Relaxed structures from a DFT study of C on Al's site next to a vacancy of O in Al2O3 (R-3c)

They can include metastable forms, forms that only their symmetry keeps from distorting, and reference structures, such as a clean host or a free molecule. Many lattices were held, and may come from another functional. Learned potentials proposed many of the starting structures, and made any amorphous part.

A supercell with the defect (75 Al, 1 C and 113 O atoms, net moment 1 μB), relaxed in HSE06:
189
Lattice="4.7596 10.9917 -4.3321 7.1393 -9.6178 -4.3321 -11.8989 -1.374 -4.3321" pbc="T T T"
Al 0.011 0.006 -11.084
Al -0.036 -2.757 -10.606
Al -2.392 1.376 -10.581
Al 2.396 1.378 -10.587
O -0.914 -4.139 -9.758
O 1.631 -2.86 -9.75
O -0.72 -1.246 -9.754
O 1.46 0.015 -9.759
O -0.718 1.277 -9.767
O 1.653 2.855 -9.754
O -0.922 4.122 -9.755
O -3.148 -5.24 -9.704
O -3.107 -2.792 -9.737
O 4.023 -1.263 -9.74
O -3.299 0.013 -9.744
O 6.221 -0.001 -9.736
O 4.037 1.259 -9.74
O -3.116 2.862 -9.739
O -3.119 5.379 -9.746
Al -4.706 -5.487 -8.949
Al -0.056 -5.484 -8.892
Al -2.368 -1.365 -8.91
Al 2.37 -1.376 -8.907
Al 7.144 -1.372 -8.894
Al -4.767 2.743 -8.902
Al 4.759 2.747 -8.893
Al 0.002 2.756 -8.897
Al -2.376 6.858 -8.898
Al -2.423 -4.108 -8.46
Al 2.356 -4.12 -8.426
Al -4.741 -0.009 -8.434
Al 0.004 0.009 -8.428
Al 4.757 -0.001 -8.409
Al 9.527 -0.018 -8.405
Al -2.385 4.116 -8.415
Al 2.38 4.122 -8.426
Al -4.758 8.236 -8.423
Al -4.865 -8.229 -8.339
O -3.814 -9.571 -7.647
O -1.624 -8.38 -7.571
O -6.461 -8.348 -7.565
O -4.01 -6.795 -7.619
O 0.703 -6.772 -7.622
O -6.21 -5.521 -7.592
O -1.458 -5.506 -7.595
O 3.277 -5.497 -7.59
O 0.718 -4.239 -7.576
O 5.458 -4.233 -7.583
O -6.398 -2.652 -7.576
O -1.647 -2.635 -7.584
O 3.098 -2.634 -7.582
O 7.852 -2.627 -7.592
O -3.828 -1.365 -7.568
O 0.921 -1.366 -7.583
O 5.676 -1.367 -7.577
O 10.443 -1.386 -7.58
O -6.383 -0.139 -7.585
O -1.642 -0.102 -7.583
O 3.103 -0.101 -7.566
O 7.868 -0.098 -7.588
O -4.031 1.483 -7.578
O 0.732 1.492 -7.569
O 5.477 1.489 -7.569
O 10.258 1.505 -7.595
O -6.223 2.726 -7.566
O -1.457 2.743 -7.59
O 3.299 2.748 -7.577
O 8.054 2.745 -7.584
O -4.041 4.01 -7.575
O 0.73 4.007 -7.583
O 5.482 4.013 -7.579
O -6.404 5.614 -7.602
O -1.661 5.609 -7.589
O 3.107 5.606 -7.593
O -3.842 6.868 -7.577
O 0.922 6.872 -7.591
O -6.407 8.146 -7.592
O -1.651 8.131 -7.578
O -4.026 9.718 -7.567
O -4.042 -4.234 -7.54
Al -2.375 -6.875 -6.753
Al -7.163 -6.85 -6.72
Al 2.368 -6.87 -6.748
Al 9.506 -2.919 -6.731
Al -4.736 -2.752 -6.73
Al -0.006 -2.748 -6.743
Al 4.757 -2.735 -6.738
Al -7.034 1.31 -6.717
Al -2.374 1.379 -6.744
Al 2.378 1.39 -6.721
Al 7.131 1.37 -6.74
Al -4.783 5.503 -6.744
Al -0.003 5.501 -6.746
Al 4.746 5.498 -6.736
Al -2.369 9.602 -6.719
Al -4.763 -5.487 -6.268
Al -0.012 -5.492 -6.255
Al 4.75 -5.489 -6.267
Al -7.101 -1.444 -6.254
Al -2.375 -1.378 -6.264
Al 2.375 -1.37 -6.257
Al 7.172 -1.385 -6.251
Al -4.753 2.76 -6.26
Al -2.394 6.867 -6.257
Al 2.378 6.874 -6.257
Al 7.125 6.87 -6.258
Al 2.39 -9.624 -6.246
Al 0.016 2.768 -6.236
Al 4.748 2.76 -6.238
C -9.261 1.736 -5.939
O -8.043 2.393 -5.456
O -0.781 4.249 -5.466
O 4.05 6.778 -5.469
O 4.047 -9.717 -5.42
O 1.652 -8.128 -5.417
O 6.501 -8.062 -5.402
O -0.919 -6.876 -5.421
O 3.85 -6.868 -5.417
O -3.108 -5.619 -5.426
O 1.647 -5.615 -5.427
O 6.49 -5.642 -5.432
O -5.492 -4.016 -5.406
O -0.73 -4.009 -5.417
O 4.031 -4.021 -5.414
O -8.059 -2.779 -5.414
O -3.288 -2.75 -5.413
O 1.455 -2.745 -5.416
O 6.199 -2.746 -5.415
O -10.214 -1.458 -5.422
O -5.452 -1.505 -5.411
O -0.728 -1.48 -5.414
O 4.023 -1.485 -5.412
O -3.095 0.114 -5.411
O 1.643 0.117 -5.399
O 6.414 0.11 -5.417
O -5.666 1.38 -5.4
O -0.914 1.389 -5.401
O 3.835 1.391 -5.363
O -3.115 2.636 -5.421
O 1.679 2.643 -5.367
O 6.409 2.634 -5.412
O -5.541 4.213 -5.42
O 4.011 4.208 -5.385
O -3.336 5.493 -5.42
O 1.428 5.522 -5.448
O 6.212 5.488 -5.414
O -0.752 6.771 -5.418
O 1.658 8.368 -5.417
O 6.407 8.367 -5.423
O 3.851 9.642 -5.415
O -7.716 -0.021 -5.339
Al 4.754 -8.248 -4.576
Al -2.38 -4.126 -4.576
Al 2.376 -4.123 -4.574
Al -9.404 -0.022 -4.581
Al -4.735 -0.019 -4.563
Al -0.013 -0.002 -4.57
Al 4.769 -0.011 -4.571
Al -2.402 4.13 -4.59
Al 4.749 8.24 -4.577
Al 2.321 4.215 -4.449
Al 2.374 -6.871 -4.089
Al -4.753 -2.752 -4.087
Al 4.775 -2.765 -4.095
Al 0.001 -2.744 -4.09
Al -7.103 1.308 -4.054
Al 2.366 1.346 -4.081
Al -2.388 1.376 -4.099
Al -0.036 5.521 -4.114
Al 4.749 5.492 -4.102
O 0.812 4.125 -3.393
O 3.141 5.434 -3.372
O 0.926 -4.122 -3.259
O -1.647 -2.85 -3.255
O 3.114 -2.867 -3.253
O -4.032 1.263 -3.25
O -1.693 2.869 -3.26
O 3.099 -5.387 -3.25
O -4.013 -1.262 -3.245
O 0.734 -1.241 -3.249
O -6.183 -0.02 -3.216
O -1.444 0.026 -3.237
O 3.315 -0.014 -3.243
O 0.746 1.308 -3.2
O 3.064 2.755 -2.974
Al -0.033 2.849 -2.531
Al -2.361 -1.369 -2.399
Al 2.389 -1.383 -2.41
Al 0.025 0.032 -1.913
